Relaxed structures: Cmcm Y3Ge4(001) on Fm-3m Li2S(111)

4 cells of Y3Ge4(001) on 6 of Li2S(111), with [100] along [10-1]; the film is strained by −1.6% and −2.2% in the plane and +1.6% along its normal. The learned potential PET-MAD placed the film on the substrate, for up to three pairs of terminations. DFT then relaxed up to 6 Å on each side of the interface, with the rest of the substrate held and the rest of the film rigid, and the same atoms of each slab alone.

The strained slab of Cmcm Y3Ge4(001) alone (32 Ge and 24 Y atoms), relaxed in r2SCAN+rVV10:
56
Lattice="4.0021 0 0 0 20.7954 0 0 0 25.92" pbc="T T F"
Y 3.048 1.789 6.649
Y 1.047 6.988 6.649
Y 3.048 12.187 6.649
Y 1.047 17.386 6.649
Ge 3.048 4.859 6.666
Ge 1.047 10.058 6.666
Ge 3.048 15.257 6.666
Ge 1.047 20.456 6.666
Ge 1.047 1.219 8.688
Ge 3.048 6.417 8.688
Ge 1.047 11.616 8.688
Ge 3.048 16.815 8.688
Y 1.047 4.075 8.753
Y 3.048 9.274 8.753
Y 1.047 14.473 8.753
Y 3.048 19.672 8.753
Ge 3.048 4.776 10.782
Ge 1.047 9.975 10.782
Ge 3.048 15.174 10.782
Ge 1.047 20.372 10.782
Y 3.048 1.765 10.967
Y 1.047 6.964 10.967
Y 3.048 12.163 10.967
Y 1.047 17.362 10.967
Ge 1.047 3.578 12.331
Ge 3.048 8.777 12.331
Ge 1.047 13.975 12.331
Ge 3.048 19.174 12.331
Y 1.046 0.125 13.708
Y 3.047 5.324 13.708
Y 1.046 10.523 13.708
Y 3.047 15.722 13.708
Ge 3.048 2.324 13.913
Ge 1.047 7.523 13.913
Ge 3.048 12.722 13.913
Ge 1.047 17.921 13.913
Y 1.047 3.07 15.895
Y 3.048 8.269 15.895
Y 1.047 13.468 15.895
Y 3.048 18.666 15.895
Ge 3.046 0.688 15.972
Ge 1.045 5.887 15.972
Ge 3.046 11.086 15.972
Ge 1.045 16.285 15.972
Ge 3.046 2.324 17.923
Ge 1.045 7.523 17.923
Ge 3.046 12.722 17.923
Ge 1.045 17.92 17.923
Y 1.043 0.074 18.182
Y 3.044 5.272 18.182
Y 1.043 10.471 18.182
Y 3.044 15.67 18.182
Ge 1.044 2.997 19.288
Ge 3.045 8.196 19.288
Ge 1.044 13.395 19.288
Ge 3.045 18.594 19.288

The interface (32 Ge, 72 Li, 36 S and 24 Y atoms), relaxed in r2SCAN+rVV10:
164
Lattice="4.0021 0 0 0 20.7954 0 0 0 46.08" pbc="T T F"
Li 0.004 0.002 6.825
Li 2.005 3.468 6.825
Li 0.004 6.934 6.825
Li 2.005 10.399 6.825
Li 0.004 13.865 6.825
Li 2.005 17.331 6.825
S 2.005 1.157 7.485
S 0.004 4.623 7.485
S 2.005 8.089 7.485
S 0.004 11.555 7.485
S 2.005 15.021 7.485
S 0.004 18.486 7.485
Li 0.004 2.313 8.33
Li 2.005 5.779 8.33
Li 0.004 9.245 8.33
Li 2.005 12.711 8.33
Li 0.004 16.177 8.33
Li 2.005 19.643 8.33
Li 2.002 1.155 9.942
Li 0.001 4.621 9.942
Li 2.002 8.086 9.942
Li 0.001 11.553 9.942
Li 2.002 15.018 9.942
Li 0.001 18.484 9.942
S 0.001 2.311 10.769
S 2.002 5.777 10.769
S 0.001 9.242 10.769
S 2.002 12.708 10.769
S 0.001 16.174 10.769
S 2.002 19.64 10.769
Li 0 0 11.57
Li 2.001 3.466 11.57
Li 0 6.932 11.57
Li 2.001 10.398 11.57
Li 0 13.864 11.57
Li 2.001 17.329 11.57
Li 0 2.311 13.203
Li 2.001 5.777 13.203
Li 0 9.242 13.203
Li 2.001 12.708 13.203
Li 0 16.174 13.203
Li 2.001 19.64 13.203
S 0 0 14.02
S 2.001 3.466 14.02
S 0 6.932 14.02
S 2.001 10.398 14.02
S 0 13.864 14.02
S 2.001 17.329 14.02
Li 2.001 1.155 14.837
Li 0 4.621 14.837
Li 2.001 8.087 14.837
Li 0 11.553 14.837
Li 2.001 15.019 14.837
Li 0 18.485 14.837
Li 0 0 16.471
Li 2.001 3.466 16.471
Li 0 6.932 16.471
Li 2.001 10.398 16.471
Li 0 13.864 16.471
Li 2.001 17.329 16.471
S 2.001 1.155 17.288
S 0 4.621 17.288
S 2.001 8.087 17.288
S 0 11.553 17.288
S 2.001 15.019 17.288
S 0 18.485 17.288
Li 0 2.311 18.105
Li 2.001 5.777 18.105
Li 0 9.242 18.105
Li 2.001 12.708 18.105
Li 0 16.174 18.105
Li 2.001 19.64 18.105
Li 2.001 1.155 19.739
Li 0 4.621 19.739
Li 2.001 8.087 19.739
Li 0 11.553 19.739
Li 2.001 15.019 19.739
Li 0 18.485 19.739
S 2.06 5.735 20.5
S 0.009 9.272 20.517
S 3.946 16.134 20.509
S 1.992 19.669 20.51
S 0.046 2.324 20.67
S 1.957 12.718 20.68
Li 0.088 6.942 21.204
Li 1.917 17.341 21.218
Li 3.981 0.005 21.404
Li 2.068 3.449 21.429
Li 2.023 10.401 21.419
Li 3.938 13.845 21.444
Li 2.295 5.724 22.903
Li 0.09 9.256 22.936
Li 3.728 16.133 22.922
Li 1.916 19.669 22.924
Li 0.152 2.348 23.257
Li 1.849 12.747 23.291
S 0.304 6.966 23.504
S 1.718 17.383 23.526
S 2.005 10.272 23.927
S 3.997 20.702 23.89
S 2.297 3.558 24.205
S 3.73 13.953 24.212
Li 2.314 7.908 24.288
Li 3.713 18.345 24.293
Li 2.083 1.072 24.756
Li 0.456 5.115 24.849
Li 3.905 11.458 24.802
Li 1.556 15.538 24.891
Ge 2.935 6.761 26.674
Ge 3.182 17.162 26.674
Y 1.044 8.941 27.036
Ge 0.963 1.477 27.074
Y 2.879 3.625 27.083
Ge 1.159 11.902 27.061
Y 3.227 14.032 27.087
Y 1.084 19.325 27.053
Ge 0.923 5.761 27.911
Ge 1.189 16.166 27.911
Ge 3.029 0.385 28.348
Ge 3.099 10.8 28.32
Y 3.021 7.159 29.803
Y 3.102 17.556 29.806
Y 1.058 1.976 29.971
Y 1.066 12.373 29.968
Ge 3.059 4.153 30.107
Ge 1.043 9.306 30.107
Ge 3.065 14.55 30.111
Ge 1.077 19.701 30.111
Ge 3.063 2.561 32.086
Y 1.06 4.929 32.088
Ge 1.062 7.759 32.086
Y 3.061 10.128 32.088
Ge 3.063 12.958 32.086
Y 1.06 15.326 32.088
Ge 1.062 18.157 32.086
Y 3.061 20.525 32.088
Ge 3.061 4.19 34.115
Ge 1.06 9.389 34.115
Ge 3.061 14.588 34.115
Ge 1.06 19.787 34.115
Y 1.063 1.995 34.32
Y 3.064 7.194 34.32
Y 1.063 12.393 34.32
Y 3.064 17.591 34.32
Ge 3.066 0.235 35.715
Ge 1.064 5.434 35.715
Ge 3.066 10.633 35.715
Ge 1.064 15.832 35.715
Y 3.064 3.673 37.077
Y 1.063 8.872 37.077
Y 3.064 14.071 37.077
Y 1.063 19.27 37.077
Ge 1.063 1.469 37.294
Ge 3.064 6.667 37.294
Ge 1.063 11.866 37.294
Ge 3.064 17.065 37.294
Y 3.065 0.766 39.329
Ge 1.059 2.968 39.347
Y 1.064 5.964 39.329
Ge 3.06 8.166 39.347
Y 3.065 11.163 39.329
Ge 1.059 13.365 39.347
Y 1.064 16.362 39.329
Ge 3.06 18.564 39.347

The strained slab of Cmcm Y3Ge4(001) alone (32 Ge and 24 Y atoms), relaxed in r2SCAN+rVV10:
56
Lattice="4.0021 0 0 0 20.7954 0 0 0 25.92" pbc="T T F"
Ge 1.073 1.683 6.585
Ge 3.074 6.881 6.585
Ge 1.073 12.079 6.587
Ge 3.074 17.279 6.586
Y 3.074 3.804 7.177
Y 1.073 9.003 7.176
Y 3.074 14.202 7.177
Y 1.073 19.4 7.177
Ge 3.074 0.72 7.837
Ge 1.073 5.919 7.838
Ge 3.074 11.116 7.84
Ge 1.073 16.316 7.84
Y 1.073 1.933 9.81
Y 3.074 7.133 9.81
Y 1.073 12.331 9.811
Y 3.073 17.53 9.81
Ge 3.073 4.111 10.101
Ge 1.071 9.31 10.101
Ge 3.073 14.509 10.101
Ge 1.071 19.708 10.101
Ge 3.074 2.513 12.043
Y 1.072 4.881 12.045
Ge 1.073 7.712 12.043
Y 3.073 10.08 12.045
Ge 3.074 12.91 12.043
Y 1.072 15.279 12.045
Ge 1.073 18.109 12.043
Y 3.073 20.477 12.045
Ge 3.073 4.143 14.072
Ge 1.071 9.341 14.072
Ge 3.073 14.54 14.072
Ge 1.071 19.739 14.072
Y 1.075 1.947 14.277
Y 3.076 7.146 14.277
Y 1.075 12.345 14.277
Y 3.076 17.544 14.277
Ge 3.077 0.188 15.672
Ge 1.076 5.386 15.672
Ge 3.077 10.585 15.672
Ge 1.076 15.784 15.672
Y 3.076 3.625 17.034
Y 1.075 8.824 17.034
Y 3.076 14.023 17.034
Y 1.075 19.222 17.034
Ge 1.075 1.421 17.251
Ge 3.076 6.62 17.251
Ge 1.075 11.819 17.251
Ge 3.076 17.017 17.251
Y 3.077 0.718 19.286
Ge 1.071 2.92 19.304
Y 1.076 5.917 19.286
Ge 3.072 8.119 19.304
Y 3.077 11.116 19.286
Ge 1.071 13.318 19.304
Y 1.076 16.314 19.286
Ge 3.072 18.516 19.304

The interface (32 Ge, 72 Li, 36 S and 24 Y atoms), relaxed in r2SCAN+rVV10:
164
Lattice="4.0021 0 0 0 20.7954 0 0 0 46.08" pbc="T T F"
Li 0.004 0.002 6.742
Li 2.005 3.468 6.742
Li 0.004 6.934 6.742
Li 2.005 10.399 6.742
Li 0.004 13.865 6.742
Li 2.005 17.331 6.742
S 2.005 1.157 7.402
S 0.004 4.623 7.402
S 2.005 8.089 7.402
S 0.004 11.555 7.402
S 2.005 15.021 7.402
S 0.004 18.486 7.402
Li 0.004 2.313 8.247
Li 2.005 5.779 8.247
Li 0.004 9.245 8.247
Li 2.005 12.711 8.247
Li 0.004 16.177 8.247
Li 2.005 19.643 8.247
Li 2.002 1.155 9.859
Li 0.001 4.621 9.859
Li 2.002 8.086 9.859
Li 0.001 11.553 9.859
Li 2.002 15.018 9.859
Li 0.001 18.484 9.859
S 0.001 2.311 10.686
S 2.002 5.777 10.686
S 0.001 9.242 10.686
S 2.002 12.708 10.686
S 0.001 16.174 10.686
S 2.002 19.64 10.686
Li 0 0 11.487
Li 2.001 3.466 11.487
Li 0 6.932 11.487
Li 2.001 10.398 11.487
Li 0 13.864 11.487
Li 2.001 17.329 11.487
Li 0 2.311 13.12
Li 2.001 5.777 13.12
Li 0 9.242 13.12
Li 2.001 12.708 13.12
Li 0 16.174 13.12
Li 2.001 19.64 13.12
S 0 0 13.937
S 2.001 3.466 13.937
S 0 6.932 13.937
S 2.001 10.398 13.937
S 0 13.864 13.937
S 2.001 17.329 13.937
Li 2.001 1.155 14.754
Li 0 4.621 14.754
Li 2.001 8.087 14.754
Li 0 11.553 14.754
Li 2.001 15.019 14.754
Li 0 18.485 14.754
Li 0 0 16.388
Li 2.001 3.466 16.388
Li 0 6.932 16.388
Li 2.001 10.398 16.388
Li 0 13.864 16.388
Li 2.001 17.329 16.388
S 2.001 1.155 17.205
S 0 4.621 17.205
S 2.001 8.087 17.205
S 0 11.553 17.205
S 2.001 15.019 17.205
S 0 18.485 17.205
Li 0 2.311 18.022
Li 2.001 5.777 18.022
Li 0 9.242 18.022
Li 2.001 12.708 18.022
Li 0 16.174 18.022
Li 2.001 19.64 18.022
Li 2.001 1.155 19.656
Li 0 4.621 19.656
Li 2.001 8.087 19.656
Li 0 11.553 19.656
Li 2.001 15.019 19.656
Li 0 18.485 19.656
S 3.977 2.303 20.45
S 1.999 5.788 20.46
S 0.021 9.246 20.504
S 2.025 12.7 20.45
S 0.001 16.186 20.46
S 1.979 19.643 20.504
Li 1.96 3.474 21.236
Li 0.039 13.872 21.236
Li 3.997 6.937 21.305
Li 2.036 10.394 21.324
Li 2.004 17.335 21.306
Li 3.965 20.792 21.323
Li 3.897 2.296 22.873
Li 1.969 5.801 22.895
Li 2.102 12.694 22.873
Li 0.028 16.199 22.896
Li 0.068 9.257 22.989
Li 1.928 19.655 22.99
S 1.877 3.486 23.643
S 0.119 13.884 23.643
S 3.886 0.041 23.832
S 0.012 6.903 23.786
S 2.112 10.438 23.833
S 1.985 17.301 23.788
Li 3.885 4.59 24.353
Li 2.114 14.988 24.353
Li 1.879 1.255 24.525
Li 0.117 11.652 24.526
Li 2.053 8.072 24.55
Li 3.945 18.471 24.551
Ge 3.041 3.271 26.713
Ge 2.956 13.665 26.711
Ge 0.898 8.876 26.878
Ge 1.098 19.278 26.88
Y 0.954 5.628 27.785
Y 1.043 16.024 27.783
Y 3.081 0.455 27.876
Ge 2.918 7.781 27.92
Y 2.917 10.852 27.875
Ge 3.079 18.176 27.917
Ge 1.044 2.728 28.176
Ge 0.952 13.127 28.178
Ge 1.022 1.053 30.069
Ge 3.007 6.263 30.051
Y 0.979 8.602 30.135
Ge 0.976 11.451 30.068
Ge 2.994 16.661 30.051
Y 1.017 18.998 30.134
Y 3.017 3.449 30.18
Y 2.981 13.847 30.18
Ge 0.997 2.662 32.127
Ge 2.998 7.861 32.127
Ge 0.997 13.059 32.127
Ge 2.998 18.258 32.127
Y 3.001 0.466 32.331
Y 1 5.665 32.331
Y 3.001 10.864 32.331
Y 1 16.063 32.331
Ge 3.001 3.915 33.709
Ge 1 9.114 33.709
Ge 3.001 14.313 33.709
Ge 1 19.512 33.709
Y 0.999 2.146 35.083
Y 3 7.345 35.083
Y 0.999 12.543 35.083
Y 3 17.742 35.083
Ge 0.999 5.15 35.261
Ge 3 10.348 35.261
Ge 0.999 15.547 35.261
Ge 3 20.746 35.261
Ge 3.001 1.577 37.343
Y 3.003 4.437 37.303
Ge 1 6.776 37.343
Y 1.002 9.636 37.303
Ge 3.001 11.974 37.343
Y 3.003 14.835 37.303
Ge 1 17.173 37.343
Y 1.002 20.033 37.303
Y 1 2.13 39.408
Ge 1.001 5.196 39.374
Y 3.001 7.329 39.408
Ge 3.002 10.395 39.374
Y 1 12.528 39.408
Ge 1.001 15.594 39.374
Y 3.001 17.727 39.408
Ge 3.002 20.793 39.374

The strained slab of Cmcm Y3Ge4(001) alone (32 Ge and 24 Y atoms), relaxed in r2SCAN+rVV10:
56
Lattice="4.0021 0 0 0 20.7954 0 0 0 25.92" pbc="T T F"
Ge 2.998 3.631 6.705
Ge 0.997 8.83 6.705
Ge 2.998 14.029 6.705
Ge 0.997 19.228 6.705
Y 2.998 0.47 7.803
Ge 0.997 2.638 7.831
Y 0.997 5.669 7.803
Ge 2.998 7.837 7.831
Y 2.998 10.868 7.803
Ge 0.997 13.036 7.831
Y 0.997 16.067 7.803
Ge 2.998 18.235 7.831
Ge 0.998 1.109 9.97
Y 2.998 3.465 10.025
Ge 2.999 6.307 9.97
Y 0.997 8.664 10.025
Ge 0.998 11.506 9.97
Y 2.998 13.863 10.025
Ge 2.999 16.705 9.97
Y 0.997 19.061 10.025
Ge 0.995 2.697 12.005
Ge 2.997 7.896 12.005
Ge 0.995 13.095 12.005
Ge 2.997 18.293 12.005
Y 3 0.501 12.21
Y 0.999 5.7 12.21
Y 3 10.899 12.21
Y 0.999 16.098 12.21
Ge 2.999 3.95 13.588
Ge 0.998 9.149 13.588
Ge 2.999 14.348 13.588
Ge 0.998 19.547 13.588
Y 0.998 2.181 14.962
Y 2.999 7.38 14.962
Y 0.998 12.579 14.962
Y 2.999 17.777 14.962
Ge 0.997 5.185 15.14
Ge 2.998 10.384 15.14
Ge 0.997 15.583 15.14
Ge 2.998 20.781 15.14
Ge 2.999 1.612 17.221
Y 3.001 4.472 17.182
Ge 0.998 6.811 17.221
Y 1 9.671 17.182
Ge 2.999 12.01 17.221
Y 3.001 14.87 17.182
Ge 0.998 17.208 17.221
Y 1 20.069 17.182
Ge 3.001 0.033 19.253
Y 0.999 2.165 19.288
Ge 1 5.231 19.253
Y 3 7.364 19.288
Ge 3.001 10.43 19.253
Y 0.999 12.563 19.288
Ge 1 15.629 19.253
Y 3 17.762 19.288
